Relaxed structures: Zr3S2Te4

In Zr3S2Te4, one Zr atom in 12 (site 2 of 3) was replaced by Nb, Hf or Bi. All runs used one cell of 36 atoms, in which the atoms and the lattice relaxed.

Zr3S2Te4 (P3m1), relaxed in r2SCAN+D3(BJ)-ATM:
{"group": "P3m1", "cell": {"a": 3.879, "c": 19.596}, "sites": [["S", "1b", "1/3", "2/3", 0.2671], ["S", "1b", "1/3", "2/3", 0.9432], ["Te", "1a", 0, 0, 0.1033], ["Te", "1a", 0, 0, 0.4271], ["Te", "1a", 0, 0, 0.781], ["Te", "1b", "1/3", "2/3", 0.5951], ["Zr", "1c", "2/3", "1/3", 0.0075], ["Zr", "1c", "2/3", "1/3", 0.3314], ["Zr", "1c", "2/3", "1/3", 0.6879]]}

Zr3S2Te4 (P3m1), relaxed in HSE06+D3(BJ):
{"group": "P3m1", "cell": {"a": 3.786, "c": 18.649}, "sites": [["S", "1b", "1/3", "2/3", 0.263], ["S", "1b", "1/3", "2/3", 0.9386], ["Te", "1a", 0, 0, 0.1087], ["Te", "1a", 0, 0, 0.4332], ["Te", "1a", 0, 0, 0.785], ["Te", "1b", "1/3", "2/3", 0.5882], ["Zr", "1c", "2/3", "1/3", 0.0081], ["Zr", "1c", "2/3", "1/3", 0.3325], ["Zr", "1c", "2/3", "1/3", 0.6864]]}

Nb substituting for Zr (site 2 of 3) in Zr3S2Te4 (P3m1), 1 in 12, relaxed in r2SCAN+D3(BJ):
{"group": "P3m1", "cell": {"a": 7.698, "c": 19.486}, "sites": [["Nb", "1a", 0, 0, 0.3123], ["S", "1b", "1/3", "2/3", 0.0586], ["S", "1b", "1/3", "2/3", 0.7335], ["S", "3d", 0.3331, 0.1666, 0.0582], ["S", "3d", 0.3337, 0.1669, 0.7337], ["Te", "1b", "1/3", "2/3", 0.406], ["Te", "1c", "2/3", "1/3", 0.2178], ["Te", "1c", "2/3", "1/3", 0.5711], ["Te", "1c", "2/3", "1/3", 0.8961], ["Te", "3d", 0.1633, 0.3265, 0.2194], ["Te", "3d", 0.1664, 0.3328, 0.5715], ["Te", "3d", 0.1668, 0.3336, 0.896], ["Te", "3d", 0.3269, 0.1635, 0.4045], ["Zr", "1a", 0, 0, 0.6685], ["Zr", "1a", 0, 0, 0.9926], ["Zr", "3d", 0, 0.5, 0.668], ["Zr", "3d", 0.0001, 0.5, 0.9928], ["Zr", "3d", 0.0001, 0.5, 0.312]]}

Nb substituting for Zr (site 2 of 3) in Zr3S2Te4 (P3m1), 1 in 12, relaxed in rVV10:
{"group": "P3m1", "cell": {"a": 7.757, "c": 19.553}, "sites": [["Nb", "1a", 0, 0, 0.312], ["S", "1b", "1/3", "2/3", 0.0595], ["S", "1b", "1/3", "2/3", 0.7352], ["S", "3d", 0.3331, 0.1665, 0.059], ["S", "3d", 0.3338, 0.1669, 0.7354], ["Te", "1b", "1/3", "2/3", 0.4072], ["Te", "1c", "2/3", "1/3", 0.2159], ["Te", "1c", "2/3", "1/3", 0.5703], ["Te", "1c", "2/3", "1/3", 0.8944], ["Te", "3d", 0.1635, 0.327, 0.2174], ["Te", "3d", 0.1664, 0.3328, 0.5707], ["Te", "3d", 0.1668, 0.3336, 0.8943], ["Te", "3d", 0.3275, 0.1638, 0.4057], ["Zr", "1a", 0, 0, 0.6696], ["Zr", "1a", 0, 0, 0.9928], ["Zr", "3d", 0, 0.5, 0.669], ["Zr", "3d", 0.0001, 0.5, 0.9931], ["Zr", "3d", 0.0001, 0.5001, 0.3116]]}

Nb substituting for Zr (site 2 of 3) in Zr3S2Te4 (P3m1), 1 in 12, relaxed in r2SCAN+D3(BJ)-ATM:
{"group": "P3m1", "cell": {"a": 7.708, "c": 19.617}, "sites": [["Nb", "1a", 0, 0, 0.3122], ["S", "1b", "1/3", "2/3", 0.058], ["S", "1b", "1/3", "2/3", 0.7331], ["S", "3d", 0.3331, 0.1666, 0.0577], ["S", "3d", 0.3337, 0.1669, 0.7332], ["Te", "1b", "1/3", "2/3", 0.4054], ["Te", "1c", "2/3", "1/3", 0.2183], ["Te", "1c", "2/3", "1/3", 0.5719], ["Te", "1c", "2/3", "1/3", 0.8967], ["Te", "3d", 0.1632, 0.3265, 0.22], ["Te", "3d", 0.1664, 0.3329, 0.5722], ["Te", "3d", 0.1668, 0.3336, 0.8965], ["Te", "3d", 0.3269, 0.1634, 0.4038], ["Zr", "1a", 0, 0, 0.6685], ["Zr", "1a", 0, 0, 0.9925], ["Zr", "3d", 0, 0.5, 0.6681], ["Zr", "3d", 0.0001, 0.5, 0.9928], ["Zr", "3d", 0.0001, 0.5, 0.3119]]}

Nb substituting for Zr (site 2 of 3) in Zr3S2Te4 (P3m1), 1 in 12, relaxed in HSE06+D3(BJ):
{"group": "P3m1", "cell": {"a": 7.531, "c": 18.62}, "sites": [["Nb", "1a", 0, 0, 0.314], ["S", "1b", "1/3", "2/3", 0.0634], ["S", "1b", "1/3", "2/3", 0.7367], ["S", "3d", 0.3329, 0.1664, 0.0626], ["S", "3d", 0.3341, 0.1671, 0.7371], ["Te", "1b", "1/3", "2/3", 0.412], ["Te", "1c", "2/3", "1/3", 0.2145], ["Te", "1c", "2/3", "1/3", 0.5651], ["Te", "1c", "2/3", "1/3", 0.8916], ["Te", "3d", 0.1632, 0.3264, 0.2162], ["Te", "3d", 0.1662, 0.3324, 0.5658], ["Te", "3d", 0.1669, 0.3338, 0.8913], ["Te", "3d", 0.3272, 0.1636, 0.4106], ["Zr", "1a", 0, 0, 0.6675], ["Zr", "1a", 0, 0, 0.9922], ["Zr", "3d", 0, 0.5, 0.6665], ["Zr", "3d", 0.0001, 0.5, 0.3134], ["Zr", "3d", 0.0001, 0.5001, 0.9927]]}

Hf substituting for Zr (site 2 of 3) in Zr3S2Te4 (P3m1), 1 in 12, relaxed in r2SCAN+D3(BJ):
{"group": "P3m1", "cell": {"a": 7.747, "c": 19.469}, "sites": [["Hf", "1a", 0, 0, 0.3118], ["S", "1b", "1/3", "2/3", 0.0575], ["S", "1b", "1/3", "2/3", 0.7335], ["S", "3d", 0.3333, 0.1667, 0.0573], ["S", "3d", 0.3334, 0.1667, 0.7335], ["Te", "1b", "1/3", "2/3", 0.4054], ["Te", "1c", "2/3", "1/3", 0.2183], ["Te", "1c", "2/3", "1/3", 0.5723], ["Te", "1c", "2/3", "1/3", 0.8962], ["Te", "3d", 0.1655, 0.331, 0.2188], ["Te", "3d", 0.1667, 0.3334, 0.5724], ["Te", "3d", 0.1667, 0.3334, 0.8961], ["Te", "3d", 0.3309, 0.1655, 0.4048], ["Zr", "1a", 0, 0, 0.6687], ["Zr", "1a", 0, 0, 0.9925], ["Zr", "3d", 0, 0.5, 0.9925], ["Zr", "3d", 0.5, 0, 0.6687], ["Zr", "3d", 0.5, 0, 0.312]]}

Hf substituting for Zr (site 2 of 3) in Zr3S2Te4 (P3m1), 1 in 12, relaxed in rVV10:
{"group": "P3m1", "cell": {"a": 7.796, "c": 19.544}, "sites": [["Hf", "1a", 0, 0, 0.3115], ["S", "1b", "1/3", "2/3", 0.0583], ["S", "1b", "1/3", "2/3", 0.7352], ["S", "3d", 0.3333, 0.1666, 0.0582], ["S", "3d", 0.3334, 0.1667, 0.7353], ["Te", "1b", "1/3", "2/3", 0.4069], ["Te", "1c", "2/3", "1/3", 0.2162], ["Te", "1c", "2/3", "1/3", 0.5714], ["Te", "1c", "2/3", "1/3", 0.8944], ["Te", "3d", 0.1657, 0.3314, 0.2167], ["Te", "3d", 0.1667, 0.3333, 0.5715], ["Te", "3d", 0.1667, 0.3334, 0.8944], ["Te", "3d", 0.3313, 0.1656, 0.4063], ["Zr", "1a", 0, 0, 0.6697], ["Zr", "1a", 0, 0, 0.9927], ["Zr", "3d", 0, 0.5, 0.9928], ["Zr", "3d", 0.5, 0, 0.6697], ["Zr", "3d", 0.5, 0, 0.3116]]}

Hf substituting for Zr (site 2 of 3) in Zr3S2Te4 (P3m1), 1 in 12, relaxed in r2SCAN+D3(BJ)-ATM:
{"group": "P3m1", "cell": {"a": 7.759, "c": 19.593}, "sites": [["Hf", "1a", 0, 0, 0.3118], ["S", "1b", "1/3", "2/3", 0.0569], ["S", "1b", "1/3", "2/3", 0.733], ["S", "3d", 0.3333, 0.1667, 0.0568], ["S", "3d", 0.3334, 0.1667, 0.733], ["Te", "1b", "1/3", "2/3", 0.4047], ["Te", "1c", "2/3", "1/3", 0.2189], ["Te", "1c", "2/3", "1/3", 0.5729], ["Te", "1c", "2/3", "1/3", 0.8968], ["Te", "3d", 0.1655, 0.331, 0.2194], ["Te", "3d", 0.1667, 0.3334, 0.573], ["Te", "3d", 0.1667, 0.3334, 0.8967], ["Te", "3d", 0.3309, 0.1655, 0.4041], ["Zr", "1a", 0, 0, 0.6687], ["Zr", "1a", 0, 0, 0.9925], ["Zr", "3d", 0, 0.5, 0.9925], ["Zr", "3d", 0.5, 0, 0.6687], ["Zr", "3d", 0.5, 0, 0.3119]]}

Hf substituting for Zr (site 2 of 3) in Zr3S2Te4 (P3m1), 1 in 12, relaxed in HSE06+D3(BJ):
{"group": "P3m1", "cell": {"a": 7.576, "c": 18.639}, "sites": [["Hf", "1a", 0, 0, 0.3131], ["S", "1b", "1/3", "2/3", 0.0617], ["S", "1b", "1/3", "2/3", 0.737], ["S", "3d", 0.3333, 0.1667, 0.0616], ["S", "3d", 0.3334, 0.1667, 0.737], ["Te", "1b", "1/3", "2/3", 0.4115], ["Te", "1c", "2/3", "1/3", 0.2148], ["Te", "1c", "2/3", "1/3", 0.5669], ["Te", "1c", "2/3", "1/3", 0.8915], ["Te", "3d", 0.166, 0.332, 0.2151], ["Te", "3d", 0.1667, 0.3334, 0.567], ["Te", "3d", 0.1667, 0.3334, 0.8915], ["Te", "3d", 0.3318, 0.1659, 0.4111], ["Zr", "1a", 0, 0, 0.6676], ["Zr", "1a", 0, 0, 0.9921], ["Zr", "3d", 0, 0.5, 0.9922], ["Zr", "3d", 0.5, 0, 0.3133], ["Zr", "3d", 0.5, 0, 0.6676]]}

Bi substituting for Zr (site 2 of 3) in Zr3S2Te4 (P3m1), 1 in 12, relaxed in r2SCAN+D3(BJ):
{"group": "P3m1", "cell": {"a": 7.81, "c": 19.522}, "sites": [["Bi", "1a", 0, 0, 0.31], ["S", "1b", "1/3", "2/3", 0.0544], ["S", "1b", "1/3", "2/3", 0.7338], ["S", "3d", 0.3329, 0.1664, 0.7335], ["S", "3d", 0.3338, 0.1669, 0.055], ["Te", "1b", "1/3", "2/3", 0.4057], ["Te", "1c", "2/3", "1/3", 0.2192], ["Te", "1c", "2/3", "1/3", 0.5746], ["Te", "1c", "2/3", "1/3", 0.8955], ["Te", "3d", 0.1665, 0.3329, 0.8958], ["Te", "3d", 0.167, 0.334, 0.5742], ["Te", "3d", 0.177, 0.354, 0.2161], ["Te", "3d", 0.3505, 0.1753, 0.4079], ["Zr", "1a", 0, 0, 0.6695], ["Zr", "1a", 0, 0, 0.9917], ["Zr", "3d", 0.0001, 0.5001, 0.6701], ["Zr", "3d", 0.5002, 0.0003, 0.3129], ["Zr", "3d", 0.5002, 0.0004, 0.9913]]}

Bi substituting for Zr (site 2 of 3) in Zr3S2Te4 (P3m1), 1 in 12, relaxed in rVV10:
{"group": "P3m1", "cell": {"a": 7.885, "c": 19.531}, "sites": [["Bi", "1a", 0, 0, 0.3091], ["S", "1b", "1/3", "2/3", 0.0548], ["S", "1b", "1/3", "2/3", 0.7351], ["S", "3d", 0.3327, 0.1664, 0.7348], ["S", "3d", 0.3338, 0.1669, 0.0557], ["Te", "1b", "1/3", "2/3", 0.4072], ["Te", "1c", "2/3", "1/3", 0.2178], ["Te", "1c", "2/3", "1/3", 0.5736], ["Te", "1c", "2/3", "1/3", 0.8938], ["Te", "3d", 0.1664, 0.3328, 0.8942], ["Te", "3d", 0.1671, 0.3341, 0.5732], ["Te", "3d", 0.1779, 0.3557, 0.214], ["Te", "3d", 0.351, 0.1755, 0.4097], ["Zr", "1a", 0, 0, 0.6702], ["Zr", "1a", 0, 0, 0.9921], ["Zr", "3d", 0.0001, 0.5, 0.6711], ["Zr", "3d", 0.5002, 0.0004, 0.313], ["Zr", "3d", 0.5003, 0.0006, 0.9915]]}

Bi substituting for Zr (site 2 of 3) in Zr3S2Te4 (P3m1), 1 in 12, relaxed in r2SCAN+D3(BJ)-ATM:
{"group": "P3m1", "cell": {"a": 7.82, "c": 19.658}, "sites": [["Bi", "1a", 0, 0, 0.3102], ["S", "1b", "1/3", "2/3", 0.0539], ["S", "1b", "1/3", "2/3", 0.7332], ["S", "3d", 0.3329, 0.1665, 0.733], ["S", "3d", 0.3337, 0.1669, 0.0545], ["Te", "1b", "1/3", "2/3", 0.405], ["Te", "1c", "2/3", "1/3", 0.2199], ["Te", "1c", "2/3", "1/3", 0.5751], ["Te", "1c", "2/3", "1/3", 0.8961], ["Te", "3d", 0.1665, 0.3329, 0.8964], ["Te", "3d", 0.167, 0.3339, 0.5749], ["Te", "3d", 0.1769, 0.3538, 0.2168], ["Te", "3d", 0.3506, 0.1753, 0.4072], ["Zr", "1a", 0, 0, 0.6695], ["Zr", "1a", 0, 0, 0.9917], ["Zr", "3d", 0.0001, 0.5, 0.6701], ["Zr", "3d", 0.5001, 0.0003, 0.3128], ["Zr", "3d", 0.5002, 0.0003, 0.9913]]}

Bi substituting for Zr (site 2 of 3) in Zr3S2Te4 (P3m1), 1 in 12, relaxed in HSE06+D3(BJ):
{"group": "P3m1", "cell": {"a": 7.651, "c": 18.682}, "sites": [["Bi", "1a", 0, 0, 0.3099], ["S", "1b", "1/3", "2/3", 0.0582], ["S", "1b", "1/3", "2/3", 0.737], ["S", "3d", 0.3325, 0.1663, 0.7366], ["S", "3d", 0.334, 0.167, 0.0593], ["Te", "1b", "1/3", "2/3", 0.412], ["Te", "1c", "2/3", "1/3", 0.2163], ["Te", "1c", "2/3", "1/3", 0.5691], ["Te", "1c", "2/3", "1/3", 0.8909], ["Te", "3d", 0.1663, 0.3326, 0.8914], ["Te", "3d", 0.1671, 0.3342, 0.5687], ["Te", "3d", 0.1774, 0.3549, 0.2129], ["Te", "3d", 0.349, 0.1745, 0.4138], ["Zr", "1a", 0, 0, 0.668], ["Zr", "1a", 0, 0, 0.9918], ["Zr", "3d", 0.5, 0, 0.669], ["Zr", "3d", 0.5002, 0.0003, 0.3148], ["Zr", "3d", 0.5003, 0.0006, 0.991]]}
